Relaxed structures from a DFT study of CoCp2 adsorbed on hydroxylated anatase TiO2(001), with 4.7 terminal OH per nm²

They can include metastable forms and reference structures, such as a clean host or a free molecule. Learned potentials proposed many of the starting structures, and made any amorphous part.

A slab (C10CoH22O78Ti36, net moment 1 μB), relaxed in r2SCAN+rVV10 with the first 63 atoms held:
147
Lattice="11.3252 0 0 0 11.3252 0 0 0 33" pbc="T T F"
H 8.209 0.358 5
H 1.219 0.565 5.51
H 5.074 3.08 5.616
O 7.602 0.597 5.709
H 11.316 2.146 5.725
O 0.296 0.587 5.818
O 3.492 0.589 5.821
H 3.692 1.567 5.768
H 7.426 2.144 5.76
O 11.254 3.138 5.788
O 4.137 3.077 5.883
O 7.269 3.125 5.881
O 0.017 5.879 6.621
O 3.733 5.895 6.627
O 7.56 5.909 6.598
O 11.28 9.149 6.622
O 3.805 9.166 6.598
O 7.571 9.197 6.658
Ti 11.31 4.165 7.205
Ti 3.755 10.856 7.22
Ti 7.536 10.867 7.233
Ti 3.772 4.221 7.28
Ti 7.527 4.213 7.252
Ti 11.322 10.812 7.269
Ti -0.001 7.499 7.414
Ti 3.772 7.538 7.405
Ti 7.549 7.511 7.417
O 9.453 11.131 7.65
O 5.666 11.151 7.643
O 1.909 3.917 7.657
O 9.411 4.004 7.693
O 5.644 4.198 7.778
O 5.663 7.532 7.775
O 9.434 7.519 7.785
O 1.884 7.566 7.78
O 1.871 10.9 7.752
O 3.765 3.738 9.233
O 7.541 3.722 9.218
O 11.323 3.737 9.187
O 7.551 11.246 9.197
O 11.315 11.25 9.237
O 3.781 11.277 9.204
O 3.774 7.502 9.328
O 7.546 7.479 9.333
O 11.324 7.494 9.337
Ti 1.874 3.714 9.639
Ti 9.431 3.734 9.633
Ti 5.655 11.305 9.639
Ti 9.438 11.298 9.65
Ti 5.659 3.75 9.663
Ti 1.887 7.501 9.727
Ti 5.658 7.518 9.728
Ti 9.437 7.51 9.728
Ti 1.89 11.271 9.658
O 1.877 1.839 10.058
O 5.665 1.846 10.059
O 9.434 1.844 10.06
O 1.883 5.615 10.093
O 5.657 5.631 10.125
O 9.435 5.617 10.103
O 1.894 9.389 10.119
O 5.66 9.404 10.093
O 9.427 9.398 10.096
O 5.632 11.29 11.612
O 9.427 11.297 11.636
O 1.875 3.721 11.674
O 5.663 3.722 11.698
O 9.428 3.722 11.683
O 1.888 7.511 11.675
O 5.666 7.515 11.703
O 9.429 7.506 11.695
O 1.901 11.299 11.662
Ti 1.898 9.409 12.021
Ti 5.655 9.411 12.013
Ti 9.421 9.41 12.01
Ti 5.641 1.831 12.071
Ti 1.888 1.858 12.086
Ti 9.415 1.856 12.075
Ti 1.888 5.61 12.081
Ti 5.673 5.592 12.111
Ti 9.434 5.595 12.113
O 3.775 9.405 12.436
O 7.539 9.418 12.42
O 11.323 9.41 12.398
O 7.54 1.802 12.506
O 11.315 1.794 12.546
O 0.001 5.598 12.54
O 3.786 5.622 12.539
O 3.752 1.841 12.562
O 7.546 5.618 12.593
O 5.664 1.452 14.002
O 1.899 6.031 13.994
O 1.882 9.422 13.998
O 9.432 9.434 13.976
O 5.66 9.469 13.993
O 1.866 1.749 14.137
O 9.402 1.692 14.091
O 5.639 5.793 14.14
O 9.464 5.837 14.092
Ti 3.779 9.432 14.342
Ti 7.539 9.401 14.326
Ti 11.319 9.427 14.281
Ti 3.786 1.427 14.526
Ti 7.537 1.37 14.452
Ti 0.009 1.453 14.473
Ti 0.02 6.096 14.481
Ti 3.781 6.104 14.471
Ti 7.562 6.053 14.556
O 3.795 7.787 15.13
O 7.561 7.77 15.131
O 11.298 7.798 15.099
O 7.601 11.04 15.149
O 11.314 11.094 15.086
O 3.711 11.064 15.169
O 4.059 2.49 15.937
O 7.263 2.504 15.9
O 3.397 4.984 15.905
O 11.121 2.571 15.968
H 3.854 3.468 15.979
H 0.165 4.126 16.015
H 7.564 4.082 16.042
O 0.305 5.112 15.969
O 7.636 5.073 16.033
H 6.32 2.513 16.149
H 2.436 4.946 16.065
H 10.191 2.645 16.218
H 1.62 10.168 16.688
H 9.674 10.155 16.673
H 1.559 7.475 16.894
H 9.681 7.465 16.927
C 1.64 9.589 17.601
C 9.649 9.595 17.596
C 1.614 8.171 17.715
C 9.652 8.178 17.736
Co 11.304 8.971 18.642
C 1.619 10.134 18.915
C 9.684 10.162 18.901
C 1.608 7.838 19.102
C 9.658 7.87 19.128
H 9.732 11.216 19.127
H 1.59 11.185 19.157
H 1.561 6.839 19.506
H 9.689 6.877 19.549
C 1.611 9.05 19.847
C 9.679 9.094 19.852
H 1.57 9.138 20.922
H 9.726 9.201 20.925

A slab (C10CoH22O78Ti36, net moment 1 μB), relaxed in r2SCAN+rVV10 with the first 63 atoms held:
147
Lattice="11.3252 0 0 0 11.3252 0 0 0 33" pbc="T T F"
H 8.209 0.358 5
H 1.219 0.565 5.51
H 5.074 3.08 5.616
O 7.602 0.597 5.709
H 11.316 2.146 5.725
O 0.296 0.587 5.818
O 3.492 0.589 5.821
H 3.692 1.567 5.768
H 7.426 2.144 5.76
O 11.254 3.138 5.788
O 4.137 3.077 5.883
O 7.269 3.125 5.881
O 0.017 5.879 6.621
O 3.733 5.895 6.627
O 7.56 5.909 6.598
O 11.28 9.149 6.622
O 3.805 9.166 6.598
O 7.571 9.197 6.658
Ti 11.31 4.165 7.205
Ti 3.755 10.856 7.22
Ti 7.536 10.867 7.233
Ti 3.772 4.221 7.28
Ti 7.527 4.213 7.252
Ti 11.322 10.812 7.269
Ti -0.001 7.499 7.414
Ti 3.772 7.538 7.405
Ti 7.549 7.511 7.417
O 9.453 11.131 7.65
O 5.666 11.151 7.643
O 1.909 3.917 7.657
O 9.411 4.004 7.693
O 5.644 4.198 7.778
O 5.663 7.532 7.775
O 9.434 7.519 7.785
O 1.884 7.566 7.78
O 1.871 10.9 7.752
O 3.765 3.738 9.233
O 7.541 3.722 9.218
O 11.323 3.737 9.187
O 7.551 11.246 9.197
O 11.315 11.25 9.237
O 3.781 11.277 9.204
O 3.774 7.502 9.328
O 7.546 7.479 9.333
O 11.324 7.494 9.337
Ti 1.874 3.714 9.639
Ti 9.431 3.734 9.633
Ti 5.655 11.305 9.639
Ti 9.438 11.298 9.65
Ti 5.659 3.75 9.663
Ti 1.887 7.501 9.727
Ti 5.658 7.518 9.728
Ti 9.437 7.51 9.728
Ti 1.89 11.271 9.658
O 1.877 1.839 10.058
O 5.665 1.846 10.059
O 9.434 1.844 10.06
O 1.883 5.615 10.093
O 5.657 5.631 10.125
O 9.435 5.617 10.103
O 1.894 9.389 10.119
O 5.66 9.404 10.093
O 9.427 9.398 10.096
O 5.638 11.291 11.613
O 9.434 11.295 11.637
O 1.859 3.722 11.673
O 5.673 3.721 11.696
O 9.431 3.722 11.685
O 1.877 7.511 11.673
O 5.669 7.514 11.705
O 9.432 7.506 11.694
O 1.888 11.297 11.663
Ti 1.875 9.409 12.021
Ti 5.666 9.411 12.011
Ti 9.431 9.409 12.012
Ti 5.646 1.833 12.068
Ti 1.877 1.86 12.083
Ti 9.419 1.856 12.076
Ti 1.875 5.611 12.081
Ti 5.677 5.59 12.111
Ti 9.438 5.597 12.117
O 3.77 9.404 12.411
O 7.547 9.416 12.421
O 11.318 9.399 12.426
O 3.749 1.849 12.548
O 7.545 1.799 12.509
O 3.781 5.61 12.526
O 11.311 1.791 12.551
O 7.55 5.62 12.594
O 11.322 5.601 12.555
O 5.66 1.473 13.995
O 1.9 6.052 13.988
O 1.882 9.41 14.001
O 9.432 9.419 13.986
O 5.661 9.485 13.986
O 9.404 1.686 14.103
O 1.865 1.757 14.132
O 5.636 5.773 14.13
O 9.461 5.855 14.101
Ti 3.773 9.432 14.294
Ti 7.55 9.4 14.328
Ti 11.312 9.411 14.328
Ti 3.776 6.09 14.448
Ti 0.006 1.438 14.485
Ti 3.781 1.448 14.502
Ti 7.538 1.375 14.456
Ti 0.019 6.099 14.51
Ti 7.564 6.053 14.557
O 3.832 7.783 15.086
O 7.504 7.772 15.134
O 7.57 11.043 15.146
O 0.004 11.087 15.101
O 3.723 11.078 15.12
O 11.319 7.796 15.158
O 4.066 2.484 15.944
O 7.22 2.497 15.905
O 3.392 4.991 15.902
O 0.339 5.055 15.933
O 11.163 2.533 15.996
H 3.852 3.458 15.993
H 0.174 4.07 15.987
H 7.534 4.075 16.043
O 7.596 5.066 16.028
H 6.264 2.533 16.098
H 2.427 4.944 16.053
H 10.268 2.538 16.356
H 2.221 7.886 16.786
H 2.092 10.576 16.764
H 5.331 10.684 16.788
H 5.464 7.998 16.883
C 2.068 9.942 17.638
C 2.139 8.523 17.653
C 5.445 8.662 17.734
C 5.379 10.08 17.682
Co 3.737 9.324 18.661
C 2.16 8.098 19.015
C 2.048 10.395 18.992
C 5.298 10.566 19.021
C 5.412 8.271 19.107
H 2.033 0.102 19.305
H 5.199 0.278 19.305
H 2.246 7.075 19.349
H 5.416 7.254 19.468
C 2.082 9.253 19.845
C 5.343 9.449 19.906
H 2.106 9.265 20.924
H 5.276 9.486 20.982

A slab (C10CoH22O78Ti36, net moment 1 μB), relaxed in r2SCAN+rVV10 with the first 63 atoms held:
147
Lattice="11.3252 0 0 0 11.3252 0 0 0 33" pbc="T T F"
H 8.209 0.358 5
H 1.219 0.565 5.51
H 5.074 3.08 5.616
O 7.602 0.597 5.709
H 11.316 2.146 5.725
O 0.296 0.587 5.818
O 3.492 0.589 5.821
H 3.692 1.567 5.768
H 7.426 2.144 5.76
O 11.254 3.138 5.788
O 4.137 3.077 5.883
O 7.269 3.125 5.881
O 0.017 5.879 6.621
O 3.733 5.895 6.627
O 7.56 5.909 6.598
O 11.28 9.149 6.622
O 3.805 9.166 6.598
O 7.571 9.197 6.658
Ti 11.31 4.165 7.205
Ti 3.755 10.856 7.22
Ti 7.536 10.867 7.233
Ti 3.772 4.221 7.28
Ti 7.527 4.213 7.252
Ti 11.322 10.812 7.269
Ti -0.001 7.499 7.414
Ti 3.772 7.538 7.405
Ti 7.549 7.511 7.417
O 9.453 11.131 7.65
O 5.666 11.151 7.643
O 1.909 3.917 7.657
O 9.411 4.004 7.693
O 5.644 4.198 7.778
O 5.663 7.532 7.775
O 9.434 7.519 7.785
O 1.884 7.566 7.78
O 1.871 10.9 7.752
O 3.765 3.738 9.233
O 7.541 3.722 9.218
O 11.323 3.737 9.187
O 7.551 11.246 9.197
O 11.315 11.25 9.237
O 3.781 11.277 9.204
O 3.774 7.502 9.328
O 7.546 7.479 9.333
O 11.324 7.494 9.337
Ti 1.874 3.714 9.639
Ti 9.431 3.734 9.633
Ti 5.655 11.305 9.639
Ti 9.438 11.298 9.65
Ti 5.659 3.75 9.663
Ti 1.887 7.501 9.727
Ti 5.658 7.518 9.728
Ti 9.437 7.51 9.728
Ti 1.89 11.271 9.658
O 1.877 1.839 10.058
O 5.665 1.846 10.059
O 9.434 1.844 10.06
O 1.883 5.615 10.093
O 5.657 5.631 10.125
O 9.435 5.617 10.103
O 1.894 9.389 10.119
O 5.66 9.404 10.093
O 9.427 9.398 10.096
O 5.644 11.294 11.615
O 9.444 11.301 11.642
O 1.868 3.719 11.68
O 5.666 3.721 11.696
O 9.432 3.725 11.679
O 1.882 7.506 11.681
O 5.662 7.517 11.705
O 9.427 7.509 11.692
O 1.889 11.291 11.653
Ti 1.886 9.405 12.02
Ti 5.649 9.413 12.01
Ti 9.442 9.413 12.008
Ti 1.889 1.845 12.09
Ti 5.652 1.832 12.076
Ti 9.437 1.865 12.073
Ti 1.87 5.601 12.088
Ti 5.662 5.59 12.104
Ti 9.431 5.601 12.108
O 0 9.396 12.421
O 3.769 9.414 12.43
O 7.545 9.432 12.395
O 3.767 1.836 12.542
O 7.563 1.805 12.534
O 11.311 1.801 12.549
O 3.772 5.627 12.535
O 7.536 5.614 12.574
O 11.316 5.608 12.553
O 5.669 1.496 14.012
O 1.888 5.973 14.029
O 1.883 9.42 14.002
O 9.433 9.428 13.977
O 5.661 9.485 13.983
O 1.881 1.628 14.081
O 9.431 1.76 14.142
O 5.63 5.771 14.133
O 9.439 5.865 14.079
Ti 0.001 9.408 14.322
Ti 3.767 9.43 14.333
Ti 7.546 9.431 14.281
Ti 3.783 1.404 14.504
Ti 7.551 1.424 14.476
Ti 11.31 1.421 14.491
Ti 3.772 6.098 14.463
Ti 7.552 6.064 14.526
Ti 11.324 6.095 14.511
O 3.825 7.778 15.111
O 7.519 7.786 15.071
O 11.29 7.794 15.149
O 7.596 11.07 15.128
O 11.291 11.073 15.113
O 3.762 11.05 15.176
O 3.944 2.478 15.929
O 7.208 2.563 15.904
O 0.143 2.487 16.018
H 3.811 3.47 15.96
H 0.02 4.087 16.016
O 3.476 5.006 15.951
O 0.129 5.075 15.97
H 6.253 2.603 16.086
H 7.572 4.169 16.101
O 7.604 5.159 16.066
H 2.536 5.038 16.194
H 1.012 2.377 16.427
H 9.173 9.907 16.677
H 5.917 9.953 16.687
H 9.113 7.207 16.928
H 5.938 7.256 16.914
C 9.196 9.341 17.596
C 5.887 9.381 17.603
C 9.166 7.923 17.732
C 5.893 7.962 17.728
Co 7.537 8.745 18.648
C 5.914 9.935 18.913
C 9.18 9.906 18.901
C 5.89 7.639 19.116
C 9.164 7.612 19.123
H 5.958 10.987 19.148
H 9.153 10.961 19.128
H 5.924 6.642 19.526
H 9.112 6.618 19.54
C 9.166 8.836 19.85
C 5.908 8.857 19.852
H 9.124 8.94 20.923
H 5.952 8.952 20.926

A slab (C10CoH22O78Ti36, net moment 1 μB), relaxed in r2SCAN+rVV10 with the first 63 atoms held:
147
Lattice="11.3252 0 0 0 11.3252 0 0 0 33" pbc="T T F"
H 8.209 0.358 5
H 1.219 0.565 5.51
H 5.074 3.08 5.616
O 7.602 0.597 5.709
H 11.316 2.146 5.725
O 0.296 0.587 5.818
O 3.492 0.589 5.821
H 3.692 1.567 5.768
H 7.426 2.144 5.76
O 11.254 3.138 5.788
O 4.137 3.077 5.883
O 7.269 3.125 5.881
O 0.017 5.879 6.621
O 3.733 5.895 6.627
O 7.56 5.909 6.598
O 11.28 9.149 6.622
O 3.805 9.166 6.598
O 7.571 9.197 6.658
Ti 11.31 4.165 7.205
Ti 3.755 10.856 7.22
Ti 7.536 10.867 7.233
Ti 3.772 4.221 7.28
Ti 7.527 4.213 7.252
Ti 11.322 10.812 7.269
Ti -0.001 7.499 7.414
Ti 3.772 7.538 7.405
Ti 7.549 7.511 7.417
O 9.453 11.131 7.65
O 5.666 11.151 7.643
O 1.909 3.917 7.657
O 9.411 4.004 7.693
O 5.644 4.198 7.778
O 5.663 7.532 7.775
O 9.434 7.519 7.785
O 1.884 7.566 7.78
O 1.871 10.9 7.752
O 3.765 3.738 9.233
O 7.541 3.722 9.218
O 11.323 3.737 9.187
O 7.551 11.246 9.197
O 11.315 11.25 9.237
O 3.781 11.277 9.204
O 3.774 7.502 9.328
O 7.546 7.479 9.333
O 11.324 7.494 9.337
Ti 1.874 3.714 9.639
Ti 9.431 3.734 9.633
Ti 5.655 11.305 9.639
Ti 9.438 11.298 9.65
Ti 5.659 3.75 9.663
Ti 1.887 7.501 9.727
Ti 5.658 7.518 9.728
Ti 9.437 7.51 9.728
Ti 1.89 11.271 9.658
O 1.877 1.839 10.058
O 5.665 1.846 10.059
O 9.434 1.844 10.06
O 1.883 5.615 10.093
O 5.657 5.631 10.125
O 9.435 5.617 10.103
O 1.894 9.389 10.119
O 5.66 9.404 10.093
O 9.427 9.398 10.096
O 5.634 11.29 11.612
O 9.434 11.296 11.638
O 1.864 3.721 11.674
O 5.665 3.722 11.698
O 9.439 3.722 11.682
O 1.886 7.511 11.672
O 5.665 7.515 11.704
O 9.431 7.505 11.694
O 1.895 11.298 11.661
Ti 1.881 9.409 12.021
Ti 5.655 9.411 12.015
Ti 9.439 9.409 12.01
Ti 5.642 1.831 12.069
Ti 1.881 1.859 12.084
Ti 9.425 1.858 12.074
Ti 1.877 5.611 12.08
Ti 5.672 5.593 12.112
Ti 9.443 5.596 12.114
O 3.771 9.405 12.429
O 7.543 9.418 12.41
O 11.324 9.398 12.42
O 7.544 1.808 12.504
O 11.316 1.789 12.549
O 3.781 5.61 12.534
O 3.751 1.847 12.556
O 0.001 5.606 12.552
O 7.549 5.611 12.592
O 5.664 1.444 13.996
O 1.899 6.056 13.99
O 1.879 9.421 13.996
O 9.437 9.419 13.973
O 5.661 9.475 14
O 1.868 1.747 14.135
O 9.406 1.704 14.096
O 5.637 5.813 14.134
O 9.464 5.843 14.096
Ti 3.762 9.435 14.325
Ti 7.556 9.402 14.305
Ti 11.319 9.415 14.327
Ti 7.544 1.383 14.442
Ti 0.009 1.439 14.487
Ti 3.78 1.434 14.512
Ti 0.022 6.106 14.512
Ti 3.768 6.106 14.456
Ti 7.574 6.052 14.544
O 3.804 7.794 15.123
O 7.55 7.772 15.121
O 7.609 11.044 15.128
O 11.305 11.09 15.1
O 11.301 7.802 15.157
O 3.72 11.07 15.158
O 4.085 2.488 15.931
O 7.225 2.495 15.9
O 3.413 4.986 15.896
O 0.324 5.06 15.933
O 11.152 2.541 15.991
H 3.869 3.464 15.979
H 0.172 4.074 15.984
O 7.597 5.079 16.032
H 6.271 2.528 16.102
H 7.531 4.09 16.053
H 2.454 4.962 16.081
H 10.246 2.571 16.324
H 5.626 7.683 16.489
H 5.652 10.919 16.457
C 5.731 10.949 17.53
C 5.692 7.659 17.563
H 7.891 7.637 17.903
H 7.933 10.895 17.853
H 3.552 7.721 18.175
H 3.597 10.979 18.161
C 6.896 7.642 18.322
C 6.943 10.939 18.279
C 4.639 10.983 18.441
C 4.592 7.682 18.463
Co 5.793 9.315 18.755
C 6.544 7.68 19.699
C 6.602 10.944 19.66
C 5.115 7.713 19.787
C 5.174 10.961 19.76
H 7.229 7.717 20.531
H 7.294 10.901 20.487
H 4.54 7.776 20.698
H 4.606 10.939 20.676
